Relaxed structures: In0.125Al0.625Ga0.25As0.625Sb0.375/In0.125Ga0.875As0.625Sb0.375 on InP(001)

Each layer is strained to the substrate's lattice, and an alloy is one quasirandom cell.

A superlattice of the two layers (Al15As33Ga28In5Sb15), relaxed in r2SCAN:
96
Lattice="8.3226 0 0 0 8.3226 0 0 0 35.3103" pbc="T T T"
Al 0.096 4.18 0.615
In 0.009 8.296 0.673
Ga 4.156 0.076 0.804
Ga 4.074 4.078 0.753
As 2.034 4.174 2.164
Sb 6.283 4.164 2.201
As 2.13 8.317 2.229
As 6.198 8.318 2.236
Al 1.985 2.088 3.535
Al 2.078 6.244 3.61
Al 6.361 1.968 3.683
Al 6.241 6.35 3.724
As 4.123 6.287 5.046
As 0.069 2.038 5.096
Sb 4.119 2.063 5.077
As 0.037 6.278 5.084
Al 0.032 4.155 6.443
Al 4.138 4.296 6.476
Ga 4.044 8.229 6.593
Al 0.132 8.32 6.554
Sb 6.235 0.031 8.042
Sb 6.23 4.117 8.021
Sb 2.097 4.196 8.107
As 2.086 8.272 8.107
Al 2.19 1.961 9.548
Ga 6.1 2.079 9.661
Al 2.097 6.343 9.675
In 6.239 6.225 9.799
Sb 0.015 2.126 11.051
As 4.1 2.038 11.151
As 0.15 6.207 11.156
As 4.029 6.281 11.238
Ga 4.031 4.151 12.555
Al 0.144 4.258 12.597
Ga 4.118 0.006 12.681
In 0.001 8.258 12.748
Sb 6.235 4.194 14.028
As 2.083 4.181 14.109
As 2.17 8.312 14.224
As 6.12 8.284 14.186
Al 6.309 2.012 15.533
Al 2.009 2.108 15.492
Al 2.109 6.225 15.583
Al 6.19 6.297 15.655
As 0.012 2.078 16.946
Sb 4.144 2.108 17.035
As 0.01 6.244 16.96
As 4.13 6.225 17.054
Ga 0.021 0.006 18.352
Ga 8.322 4.154 18.379
Ga 4.151 4.25 18.546
Ga 4.128 8.242 18.477
As 6.273 8.312 19.747
As 6.284 4.171 19.837
As 2.037 8.311 19.823
As 2.029 4.168 19.88
Ga 6.253 2.037 21.176
Ga 1.964 6.272 21.235
Ga 6.344 6.281 21.159
Ga 2.063 2.041 21.252
As 4.199 1.988 22.599
As 8.283 1.99 22.613
Sb 4.189 6.315 22.664
As 8.279 6.338 22.66
Ga 8.236 0.019 24.117
In 8.245 4.152 24.124
Ga 4.265 0.114 24.208
In 4.258 4.032 24.237
As 6.283 0.045 25.669
Sb 2.056 0.052 25.681
Sb 2.05 4.122 25.879
As 6.292 4.129 25.862
Ga 6.253 6.287 27.108
Ga 6.345 2.045 27.22
Ga 2.085 6.303 27.282
Ga 1.958 2.026 27.41
Sb 4.198 2.043 28.783
As 8.268 2.052 28.81
Sb 4.212 6.277 28.785
Sb 8.284 6.271 28.791
Ga 8.287 0.101 30.32
Ga 8.3 4.06 30.27
Ga 4.186 4.151 30.327
Ga 4.201 0.008 30.412
As 2.058 0.036 31.699
As 2.077 4.123 31.667
As 6.251 4.122 31.716
As 6.272 0.034 31.794
Ga 2.012 6.238 33.006
Ga 2.096 2.08 33.138
Ga 6.325 6.211 33.074
Ga 6.231 2.106 33.199
As 0.026 2.162 34.512
As 0.032 6.153 34.453
As 4.14 2.071 34.615
Sb 4.145 6.246 34.566
